Relaxed structures: Fm-3m Al(111) on I41/a SrMoO4(112)

15 cells of Al(111) on 2 of SrMoO4(112), with [4-3-1] along [1-31]; the film is strained by +4.3% and +0.4% in the plane and −1.7% along its normal. The learned potential PET-MAD placed the film on the substrate, for up to three pairs of terminations. DFT then relaxed up to 6 Å on each side of the interface, with the rest of the substrate held and the rest of the film rigid, and the same atoms of each slab alone.

The interface (Al90Mo24O96Sr24), relaxed in r2SCAN+rVV10:
234
Lattice="7.0636 7.625 0 -7.0636 7.625 0 0 0 46.08" pbc="T T F"
O 0.522 5.955 6.888
O 0.522 13.58 6.888
O -2.704 6.235 7.724
O 4.359 6.235 7.724
O -4.855 8.098 7.951
O 2.208 8.098 7.951
O -2.228 9.138 8.192
O 4.836 9.138 8.192
Mo 0.318 5.645 8.543
Mo -3.251 7.691 8.53
Mo 3.812 7.691 8.53
Mo 0.318 13.27 8.543
Sr -3.115 3.903 8.64
Sr -3.115 11.528 8.64
Sr 0.229 1.754 8.684
O -0.671 4.139 8.667
Sr 0.229 9.379 8.684
O -0.671 11.764 8.667
O 1.914 5.221 9.239
O 1.914 12.846 9.239
O -0.356 7.095 9.378
O -0.356 14.72 9.378
O -4.662 9.977 10.032
O 2.401 9.977 10.032
O -3.272 7.341 10.289
O 3.792 7.342 10.289
O -0.574 2.347 10.957
O -0.574 9.972 10.957
O -2.746 4.214 11.093
O -2.746 11.839 11.093
O -0.134 5.218 11.551
O -0.134 12.843 11.551
Sr -4.697 5.748 11.744
Sr 2.366 5.748 11.744
Mo -1.164 3.8 11.787
Sr -1.184 7.59 11.768
Sr 5.88 7.59 11.768
Mo -4.692 9.552 11.757
Mo 2.371 9.552 11.757
Mo -1.164 11.425 11.787
O -5.719 8.116 11.953
O 1.344 8.116 11.953
O -3.098 9.195 12.452
O 3.966 9.195 12.452
O 1.734 3.344 12.612
O 1.734 10.969 12.612
O -2.592 6.08 13.249
O 4.471 6.08 13.249
O -1.217 3.452 13.518
O -1.217 11.077 13.518
O -5.543 6.187 14.155
O 1.52 6.187 14.155
O -0.711 7.986 14.307
O 6.353 7.986 14.307
O -5.154 9.063 14.763
O 1.91 9.063 14.763
Sr 0.89 3.812 14.988
Mo -2.642 5.719 14.988
Mo 4.422 5.719 14.988
Mo -6.173 7.625 14.988
Mo 0.89 7.625 14.988
Sr -2.642 9.531 14.988
Sr 4.422 9.531 14.988
Sr 0.89 11.437 14.988
O -3.661 4.281 15.213
O 3.402 4.281 15.213
O -1.041 5.358 15.67
O -1.041 12.983 15.67
O -3.272 7.156 15.821
O 3.792 7.156 15.821
O -0.535 2.267 16.458
O -0.535 9.892 16.458
O -6.222 7.264 16.727
O 0.841 7.264 16.727
O -3.485 10 17.365
O 3.578 10 17.365
O 1.347 4.173 17.516
O 1.347 11.798 17.516
O -3.096 5.25 17.973
O 3.968 5.25 17.973
Mo -0.584 1.906 18.198
Mo 2.948 3.812 18.198
Sr -0.584 5.719 18.198
Sr -4.116 7.625 18.198
Sr 2.948 7.625 18.198
Mo -0.584 9.531 18.198
Mo 2.948 11.438 18.198
Sr -0.584 13.344 18.198
O -1.604 8.094 18.423
O 5.46 8.094 18.423
O 1.017 1.545 18.879
O 1.017 9.17 18.879
O -1.214 3.344 19.031
O -1.214 10.969 19.031
O -5.54 6.08 19.668
O 1.523 6.08 19.668
O 2.899 3.452 19.937
O 2.899 11.077 19.937
O -1.358 6.179 20.589
O 5.639 6.218 20.636
O 3.412 8.041 20.72
O -3.614 7.951 20.751
O -1.02 1.435 21.165
O -1.024 9.076 21.225
Sr 1.49 1.862 21.36
Sr -2.047 3.806 21.354
Mo 1.493 5.753 21.414
Mo -2.006 7.611 21.423
Mo 4.989 7.663 21.442
Sr -2.053 11.468 21.391
Mo 1.489 13.318 21.399
Sr 1.516 9.563 21.466
O 0.463 11.893 21.643
O 0.521 4.282 21.762
O -3.986 5.312 22.089
O 3.119 5.463 22.057
O 0.865 7.199 22.222
O -6.185 7.111 22.27
O -3.569 10.04 22.83
O 3.683 9.938 22.928
O -2.065 7.247 23.156
O 4.925 7.433 23.226
O 0.678 2.258 23.681
O -1.524 4.31 23.748
O 0.699 10.009 23.867
O -1.574 12.057 23.89
Mo 0.105 3.849 24.289
O 1.111 5.336 24.334
Mo -3.495 9.525 24.525
Sr -3.546 5.534 24.573
Sr 3.493 5.717 24.598
Sr -6.887 7.591 24.613
Sr 0.074 7.677 24.616
Mo 3.799 9.303 24.595
Mo -0.104 11.386 24.648
O 1.03 12.779 24.622
O -4.349 7.983 24.738
O 2.563 8.03 24.82
O -1.79 9.44 24.97
O 2.846 3.243 25.552
O 5.234 8.674 25.632
O 3.51 10.79 25.667
O -0.154 3.51 26.004
O -0.208 11.146 26.531
Al 2.687 3.349 27.461
Al 5.297 8.504 27.515
Al 3.821 11.03 27.514
Al -0.262 3.411 27.802
Al -1.742 5.92 27.817
Al -1.646 10.93 27.846
Al -4.568 5.921 27.935
Al 1.221 5.875 27.896
Al 4.044 5.869 27.931
Al -5.886 8.538 27.949
Al 1.134 10.995 27.907
Al -0.262 8.315 28.007
Al -3.078 8.435 27.96
Al 2.506 8.431 27.954
Al -0.271 13.8 27.984
Al -1.705 2.509 30.049
Al 1.158 2.564 30.139
Al -3.091 5.015 30.124
Al -0.275 5.025 30.127
Al 4.016 7.599 30.133
Al -0.269 10.145 30.136
Al 2.584 5.018 30.15
Al -1.686 7.55 30.186
Al -4.512 7.596 30.183
Al 1.171 7.561 30.193
Al 6.782 7.676 30.19
Al -3.111 10.145 30.159
Al 2.574 10.146 30.161
Al -1.653 12.659 30.152
Al 1.133 12.67 30.171
Al -0.263 1.631 32.395
Al -1.676 4.172 32.395
Al 1.149 4.173 32.395
Al -5.914 6.714 32.395
Al -3.089 6.714 32.395
Al -0.263 6.714 32.395
Al 2.562 6.714 32.395
Al 5.387 6.714 32.395
Al -4.502 9.256 32.395
Al -1.676 9.256 32.395
Al 1.149 9.256 32.395
Al 3.975 9.256 32.395
Al -3.089 11.797 32.395
Al -0.263 11.797 32.395
Al 2.562 11.797 32.395
Al -0.263 3.325 34.654
Al 2.562 3.325 34.654
Al -4.502 5.867 34.654
Al -1.676 5.867 34.654
Al 1.149 5.867 34.654
Al 3.975 5.867 34.654
Al -5.914 8.409 34.654
Al -3.089 8.409 34.654
Al -0.264 8.409 34.654
Al 2.562 8.409 34.654
Al 5.387 8.409 34.654
Al -1.676 10.95 34.654
Al 1.149 10.95 34.654
Al 3.975 10.95 34.654
Al -0.263 13.492 34.654
Al -1.674 2.454 36.906
Al 1.152 2.454 36.906
Al -3.086 4.996 36.906
Al -0.261 4.996 36.906
Al 2.564 4.996 36.906
Al -4.499 7.537 36.906
Al -1.674 7.537 36.906
Al 1.152 7.537 36.906
Al 3.977 7.538 36.906
Al 6.803 7.537 36.906
Al -3.086 10.079 36.906
Al -0.261 10.079 36.906
Al 2.564 10.079 36.906
Al -1.674 12.621 36.906
Al 1.152 12.621 36.906
Al -0.261 1.59 39.192
Al -1.674 4.132 39.192
Al 1.152 4.132 39.192
Al -5.912 6.673 39.192
Al -3.086 6.673 39.192
Al -0.261 6.673 39.192
Al 2.564 6.673 39.192
Al 5.39 6.673 39.192
Al -4.499 9.215 39.192
Al -1.674 9.215 39.192
Al 1.152 9.215 39.192
Al 3.977 9.215 39.192
Al -3.087 11.757 39.192
Al -0.261 11.757 39.192
Al 2.564 11.757 39.192

The strained slab of Fm-3m Al(111) alone (Al90), relaxed in r2SCAN+rVV10:
90
Lattice="7.0636 7.625 0 -7.0636 7.625 0 0 0 25.6" pbc="T T F"
Al -3.09 3.416 7.15
Al -0.265 3.416 7.149
Al 2.561 3.417 7.149
Al -4.503 5.958 7.15
Al -1.677 5.958 7.15
Al 1.148 5.958 7.15
Al 3.973 5.958 7.15
Al -5.915 8.499 7.15
Al -3.09 8.5 7.15
Al -0.265 8.5 7.149
Al 2.561 8.5 7.15
Al 5.386 8.5 7.149
Al -1.678 11.041 7.15
Al 1.148 11.041 7.149
Al -0.265 13.583 7.149
Al -1.678 2.529 9.439
Al 1.148 2.529 9.439
Al -3.091 5.071 9.44
Al -0.265 5.07 9.44
Al 2.561 5.071 9.439
Al -4.503 7.612 9.439
Al -1.678 7.612 9.44
Al 1.148 7.612 9.439
Al 3.973 7.612 9.439
Al 6.798 7.612 9.44
Al -3.09 10.154 9.439
Al -0.265 10.154 9.439
Al 2.56 10.154 9.439
Al -1.678 12.696 9.439
Al 1.148 12.696 9.439
Al -0.266 1.649 11.671
Al -1.678 4.191 11.671
Al 1.147 4.191 11.671
Al -5.916 6.732 11.671
Al -3.091 6.732 11.671
Al -0.266 6.732 11.671
Al 2.56 6.732 11.671
Al 5.385 6.732 11.671
Al -4.504 9.274 11.671
Al -1.678 9.274 11.671
Al 1.147 9.274 11.671
Al 3.972 9.274 11.671
Al -3.091 11.816 11.671
Al -0.266 11.816 11.671
Al 2.56 11.816 11.671
Al -3.091 3.343 13.929
Al -0.266 3.343 13.929
Al 2.56 3.343 13.929
Al -4.504 5.885 13.929
Al -1.678 5.885 13.929
Al 1.147 5.885 13.929
Al 3.972 5.885 13.929
Al -5.916 8.427 13.929
Al -3.091 8.427 13.929
Al -0.266 8.427 13.929
Al 2.56 8.427 13.929
Al 5.385 8.427 13.929
Al -1.678 10.968 13.929
Al 1.147 10.968 13.929
Al -0.266 13.51 13.929
Al -1.676 2.472 16.181
Al 1.15 2.472 16.181
Al -3.088 5.014 16.181
Al -0.263 5.014 16.181
Al 2.562 5.014 16.181
Al -4.501 7.556 16.181
Al -1.676 7.556 16.181
Al 1.15 7.556 16.181
Al 3.975 7.556 16.181
Al 6.801 7.556 16.181
Al -3.088 10.097 16.181
Al -0.263 10.097 16.181
Al 2.562 10.097 16.181
Al -1.676 12.639 16.181
Al 1.15 12.639 16.181
Al -0.263 1.608 18.467
Al -1.676 4.15 18.467
Al 1.149 4.15 18.467
Al -5.914 6.691 18.467
Al -3.089 6.691 18.467
Al -0.263 6.691 18.467
Al 2.562 6.691 18.467
Al 5.388 6.691 18.467
Al -4.501 9.233 18.467
Al -1.676 9.233 18.467
Al 1.149 9.233 18.467
Al 3.975 9.233 18.467
Al -3.089 11.775 18.467
Al -0.263 11.775 18.467
Al 2.562 11.775 18.467
